Relaxed surfaces of AlW2O6 (P42/mnm)

Miller indices refer to the conventional cell with roughly a = 4.7 Å, c = 8.4 Å. A slab's termination, or an adsorbate's site, needn't be the most stable one. Unless it was free, the lattice is the bulk crystal's, which may come from another functional.

A (110) slab (16 Al, 96 O and 32 W atoms, net moment 0.1 μB), relaxed in r2SCAN:
144
Lattice="6.5936 0 0 0 16.9978 0 0 0 27.6449" pbc="T T F"
O 0.005 4.247 7.433
O 0.004 12.746 7.433
O 0.007 1.352 7.532
O 0.007 7.143 7.531
O 0.008 9.851 7.532
O 0.007 15.642 7.531
W 0.007 2.771 8.581
O 2.081 2.817 8.629
O 4.525 2.816 8.627
W 0.006 5.728 8.587
O 2.082 5.68 8.628
O 4.523 5.681 8.626
W 0.006 11.27 8.581
O 2.081 11.315 8.629
O 4.524 11.315 8.627
W 0.006 14.227 8.587
O 2.082 14.18 8.627
O 4.523 14.18 8.627
O 1.839 8.496 8.726
O 4.765 8.497 8.723
O 1.839 16.996 8.727
O 4.765 16.995 8.723
Al 0.005 0 8.805
Al 0.006 8.498 8.805
Al 3.304 4.248 8.884
Al 3.302 12.747 8.884
W 3.303 1.28 9.08
W 3.303 7.216 9.085
W 3.303 9.779 9.08
W 3.302 15.715 9.085
O 0.005 4.253 9.996
O 0.006 12.751 9.996
O 0.004 1.388 10.1
O 0.004 7.115 10.106
O 0.005 9.887 10.1
O 0.005 15.614 10.106
O 3.305 4.25 10.635
O 3.303 12.749 10.635
O 3.303 1.399 10.882
O 3.303 7.103 10.886
O 3.303 9.897 10.882
O 3.303 15.602 10.886
Al 0.006 4.251 11.923
Al 0.006 12.75 11.923
O 1.317 2.858 12.024
O 5.288 2.858 12.025
O 1.317 5.644 12.024
O 5.289 5.644 12.026
O 1.317 11.357 12.024
O 5.288 11.357 12.025
O 1.317 14.143 12.025
O 5.288 14.142 12.026
O 1.53 0.001 12.141
O 5.075 0.001 12.142
W 0.006 1.276 12.073
W 0.006 7.228 12.073
O 1.53 8.5 12.141
O 5.075 8.5 12.142
W 0.006 9.774 12.073
W 0.006 15.727 12.073
W 3.303 3.049 12.227
W 3.303 5.451 12.229
W 3.303 11.548 12.227
W 3.302 13.95 12.229
Al 3.302 0.001 12.374
Al 3.303 8.5 12.374
O 3.302 1.442 13.548
O 3.302 9.941 13.548
O 3.302 7.06 13.551
O 3.302 15.559 13.551
O 0.006 4.25 13.815
O 3.303 4.25 13.774
O 0.005 12.749 13.815
O 3.302 12.749 13.774
O 0.007 1.442 14.042
O 0.007 7.06 14.039
O 0.006 9.94 14.041
O 0.006 15.559 14.039
Al 0.005 0.001 15.215
Al 0.006 8.5 15.215
O 1.778 0.001 15.449
O 4.827 0.001 15.447
W 0.006 3.049 15.362
W 0.006 5.451 15.36
O 1.778 8.5 15.448
O 4.827 8.5 15.447
W 0.005 11.548 15.362
W 0.005 13.95 15.36
W 3.302 1.276 15.516
W 3.302 7.228 15.516
W 3.302 9.774 15.516
W 3.302 15.727 15.516
O 1.991 2.858 15.565
O 4.614 2.858 15.565
O 1.991 5.644 15.564
O 4.614 5.644 15.564
O 1.991 11.357 15.566
O 4.613 11.357 15.564
O 1.991 14.143 15.565
O 4.613 14.142 15.563
Al 3.302 4.251 15.667
Al 3.302 12.75 15.666
O 0.005 1.399 16.707
O 0.005 7.104 16.703
O 0.005 9.898 16.708
O 0.005 15.602 16.703
O 0.005 4.251 16.954
O 0.003 12.749 16.954
O 3.303 1.389 17.49
O 3.303 7.115 17.483
O 3.304 9.887 17.49
O 3.304 15.615 17.483
O 3.301 4.253 17.593
O 3.302 12.751 17.594
W 0.005 1.28 18.51
W 0.005 7.216 18.505
W 0.005 9.779 18.51
W 0.005 15.715 18.505
Al 0.006 4.249 18.705
Al 0.005 12.747 18.706
Al 3.302 -0.001 18.785
Al 3.303 8.499 18.784
O 5.136 -0.001 18.867
O 1.469 8.497 18.864
O 5.136 8.496 18.867
O 1.468 16.995 18.864
O 1.226 2.816 18.962
W 3.302 2.771 19.008
O 5.377 2.816 18.96
O 1.225 5.681 18.962
W 3.302 5.728 19.002
O 5.378 5.681 18.962
O 1.227 11.316 18.961
W 3.301 11.27 19.008
O 5.377 11.315 18.962
O 1.225 14.179 18.961
W 3.301 14.227 19.003
O 5.379 14.18 18.964
O 3.301 1.353 20.058
O 3.301 7.143 20.058
O 3.301 9.851 20.058
O 3.3 15.642 20.058
O 3.303 4.247 20.156
O 3.302 12.746 20.156

A (110) slab with H added as an adsorbate (16 Al, 1 H, 96 O and 32 W atoms, net moment 0.9 μB), relaxed in r2SCAN with the first 72 atoms held:
145
Lattice="6.5936 0 0 0 16.9978 0 0 0 27.6449" pbc="T T F"
O 0.005 4.247 6.183
O 0.004 12.746 6.183
O 0.007 1.352 6.282
O 0.007 7.143 6.281
O 0.008 9.851 6.282
O 0.007 15.642 6.281
W 0.007 2.771 7.331
W 0.006 5.728 7.337
W 0.006 11.27 7.331
W 0.006 14.227 7.337
O 2.081 2.817 7.379
O 4.525 2.816 7.377
O 2.082 5.68 7.378
O 4.523 5.681 7.376
O 2.081 11.315 7.379
O 4.524 11.315 7.377
O 2.082 14.18 7.377
O 4.523 14.18 7.377
O 1.839 8.496 7.476
O 4.765 8.497 7.473
O 1.839 16.996 7.477
O 4.765 16.995 7.473
Al 0.005 0 7.555
Al 3.304 4.248 7.634
Al 0.006 8.498 7.555
Al 3.302 12.747 7.634
W 3.303 1.28 7.83
W 3.303 7.216 7.835
W 3.303 9.779 7.83
W 3.302 15.715 7.835
O 0.005 4.253 8.746
O 0.006 12.751 8.746
O 0.004 1.388 8.85
O 0.005 9.887 8.85
O 0.004 7.115 8.856
O 0.005 15.614 8.856
O 3.305 4.25 9.385
O 3.303 12.749 9.385
O 3.303 1.399 9.632
O 3.303 7.103 9.636
O 3.303 9.897 9.632
O 3.303 15.602 9.636
Al 0.006 4.251 10.673
Al 0.006 12.75 10.673
W 0.006 1.276 10.823
O 1.317 2.858 10.774
O 5.288 2.858 10.775
O 1.317 5.644 10.774
O 5.289 5.644 10.776
W 0.006 7.228 10.823
W 0.006 9.774 10.823
O 1.317 11.357 10.774
O 5.288 11.357 10.775
O 1.317 14.143 10.775
O 5.288 14.142 10.776
W 0.006 15.727 10.823
O 1.53 0.001 10.891
O 5.075 0.001 10.892
O 1.53 8.5 10.891
O 5.075 8.5 10.892
W 3.303 3.049 10.977
W 3.303 5.451 10.979
W 3.303 11.548 10.977
W 3.302 13.95 10.979
Al 3.302 0.001 11.124
Al 3.303 8.5 11.124
O 3.302 1.442 12.298
O 3.302 7.06 12.301
O 3.302 9.941 12.298
O 3.302 15.559 12.301
O 3.303 4.25 12.524
O 3.302 12.749 12.524
O 0.006 12.751 12.549
O 0.006 4.25 12.565
O 0.005 1.438 12.794
O 0.006 7.062 12.791
O 0.006 9.933 12.786
O 0.005 15.569 12.785
Al 0.005 -0.001 13.971
Al 0.006 8.503 13.967
W 0.005 3.048 14.112
W 0.006 5.45 14.11
W 0.005 11.544 14.09
W 0.005 13.959 14.092
O 1.779 8.505 14.205
O 4.826 8.505 14.205
O 1.778 16.991 14.208
O 4.826 16.991 14.213
W 3.302 1.272 14.281
O 1.991 2.855 14.317
O 4.613 2.854 14.319
O 1.989 5.644 14.319
O 4.616 5.644 14.319
W 3.302 7.23 14.29
W 3.302 9.773 14.296
O 1.98 11.344 14.273
O 4.624 11.344 14.273
Al 3.302 12.746 14.338
O 1.985 14.155 14.278
O 4.619 14.156 14.279
W 3.302 15.725 14.288
Al 3.302 4.251 14.421
O 0.005 9.909 15.449
O 0.008 1.4 15.461
O 0.005 7.103 15.46
O 0.008 15.589 15.452
O 0.006 4.249 15.703
O 0.006 12.757 15.665
O 3.301 12.722 16.147
O 3.299 1.367 16.25
O 3.302 7.132 16.244
O 3.301 4.247 16.344
O 3.302 9.897 16.258
O 3.298 15.593 16.281
W 0.005 1.273 17.26
W 0.005 7.233 17.256
W 0.005 9.793 17.255
W 0.005 15.717 17.26
Al 0.004 12.751 17.411
Al 0.005 4.254 17.452
O 1.251 11.36 17.645
O 5.352 11.36 17.645
Al 3.301 16.931 17.585
O 1.224 2.812 17.71
O 5.378 2.811 17.706
O 1.225 5.696 17.705
O 5.378 5.696 17.703
W 3.301 5.769 17.748
O 1.45 8.519 17.667
O 5.154 8.518 17.668
Al 3.302 8.64 17.677
W 3.301 11.483 17.723
W 3.301 13.959 17.665
O 1.261 14.143 17.668
O 5.341 14.143 17.663
O 1.458 16.985 17.662
O 5.144 16.985 17.655
W 3.301 2.77 17.751
O 3.303 1.347 18.812
O 3.302 7.164 18.828
O 3.302 4.262 18.883
O 3.301 9.998 18.852
O 3.302 15.591 18.888
O 3.304 12.751 19.2
H 3.304 15.647 19.843

A (110) slab with H added as an adsorbate (16 Al, 1 H, 96 O and 32 W atoms, net moment 0.2 μB), relaxed in r2SCAN with the first 72 atoms held:
145
Lattice="6.5936 0 0 0 16.9978 0 0 0 27.6449" pbc="T T F"
O 0.005 4.247 6.183
O 0.004 12.746 6.183
O 0.007 1.352 6.282
O 0.007 7.143 6.281
O 0.008 9.851 6.282
O 0.007 15.642 6.281
W 0.007 2.771 7.331
W 0.006 5.728 7.337
W 0.006 11.27 7.331
W 0.006 14.227 7.337
O 2.081 2.817 7.379
O 4.525 2.816 7.377
O 2.082 5.68 7.378
O 4.523 5.681 7.376
O 2.081 11.315 7.379
O 4.524 11.315 7.377
O 2.082 14.18 7.377
O 4.523 14.18 7.377
O 1.839 8.496 7.476
O 4.765 8.497 7.473
O 1.839 16.996 7.477
O 4.765 16.995 7.473
Al 0.005 0 7.555
Al 3.304 4.248 7.634
Al 0.006 8.498 7.555
Al 3.302 12.747 7.634
W 3.303 1.28 7.83
W 3.303 7.216 7.835
W 3.303 9.779 7.83
W 3.302 15.715 7.835
O 0.005 4.253 8.746
O 0.006 12.751 8.746
O 0.004 1.388 8.85
O 0.005 9.887 8.85
O 0.004 7.115 8.856
O 0.005 15.614 8.856
O 3.305 4.25 9.385
O 3.303 12.749 9.385
O 3.303 1.399 9.632
O 3.303 7.103 9.636
O 3.303 9.897 9.632
O 3.303 15.602 9.636
Al 0.006 4.251 10.673
Al 0.006 12.75 10.673
W 0.006 1.276 10.823
O 1.317 2.858 10.774
O 5.288 2.858 10.775
O 1.317 5.644 10.774
O 5.289 5.644 10.776
W 0.006 7.228 10.823
W 0.006 9.774 10.823
O 1.317 11.357 10.774
O 5.288 11.357 10.775
O 1.317 14.143 10.775
O 5.288 14.142 10.776
W 0.006 15.727 10.823
O 1.53 0.001 10.891
O 5.075 0.001 10.892
O 1.53 8.5 10.891
O 5.075 8.5 10.892
W 3.303 3.049 10.977
W 3.303 5.451 10.979
W 3.303 11.548 10.977
W 3.302 13.95 10.979
Al 3.302 0.001 11.124
Al 3.303 8.5 11.124
O 3.302 1.442 12.298
O 3.302 7.06 12.301
O 3.302 9.941 12.298
O 3.302 15.559 12.301
O 3.303 4.25 12.524
O 3.302 12.749 12.524
O 0.007 4.24 12.576
O 0.007 12.753 12.564
O 0.007 1.434 12.791
O 0.007 7.059 12.786
O 0.007 9.94 12.79
O 0.007 15.579 12.795
Al 0.006 8.499 13.964
Al 0.006 0.049 14.069
W 0.007 2.998 14.139
W 0.006 5.442 14.099
W 0.006 11.553 14.108
W 0.006 13.967 14.107
W 3.303 1.279 14.25
O 1.779 8.498 14.195
O 4.827 8.498 14.193
O 1.794 16.994 14.196
O 4.812 16.994 14.194
O 1.997 2.861 14.289
O 4.61 2.861 14.288
O 1.983 5.648 14.299
O 4.623 5.648 14.298
W 3.303 7.23 14.26
W 3.303 9.773 14.266
O 1.989 11.354 14.31
O 4.617 11.354 14.309
O 1.991 14.136 14.3
O 4.615 14.136 14.299
W 3.303 15.721 14.262
Al 3.303 4.25 14.403
Al 3.303 12.747 14.414
O 0.006 1.42 15.437
O 0.006 7.101 15.446
O 0.006 9.896 15.453
O 0.006 15.606 15.453
O 0.006 4.251 15.688
O 0.006 12.753 15.696
O 3.304 1.439 16.223
O 3.304 7.113 16.231
O 3.304 9.879 16.237
O 3.304 15.553 16.206
O 3.304 4.281 16.314
O 3.304 12.727 16.337
W 0.007 7.208 17.247
W 0.007 9.772 17.254
W 0.007 15.709 17.266
W 0.008 1.221 17.445
Al 0.007 4.218 17.438
O 1.515 16.967 17.426
O 5.093 16.967 17.427
Al 3.304 8.491 17.543
Al 0.007 12.746 17.451
Al 3.304 16.984 17.474
O 1.469 8.489 17.613
O 5.139 8.489 17.614
O 1.271 2.836 17.669
W 3.305 2.757 17.739
O 5.337 2.836 17.67
O 1.232 5.673 17.695
W 3.304 5.715 17.723
O 5.377 5.673 17.696
O 1.229 11.305 17.702
W 3.304 11.265 17.747
O 5.379 11.305 17.702
O 1.234 14.161 17.716
O 5.374 14.161 17.717
W 3.304 14.22 17.756
O 3.304 1.334 18.768
O 3.304 7.121 18.797
O 3.304 9.848 18.803
O 3.304 15.652 18.776
O 3.304 4.217 18.879
O 3.303 12.744 18.901
H 0.008 1.011 19.193
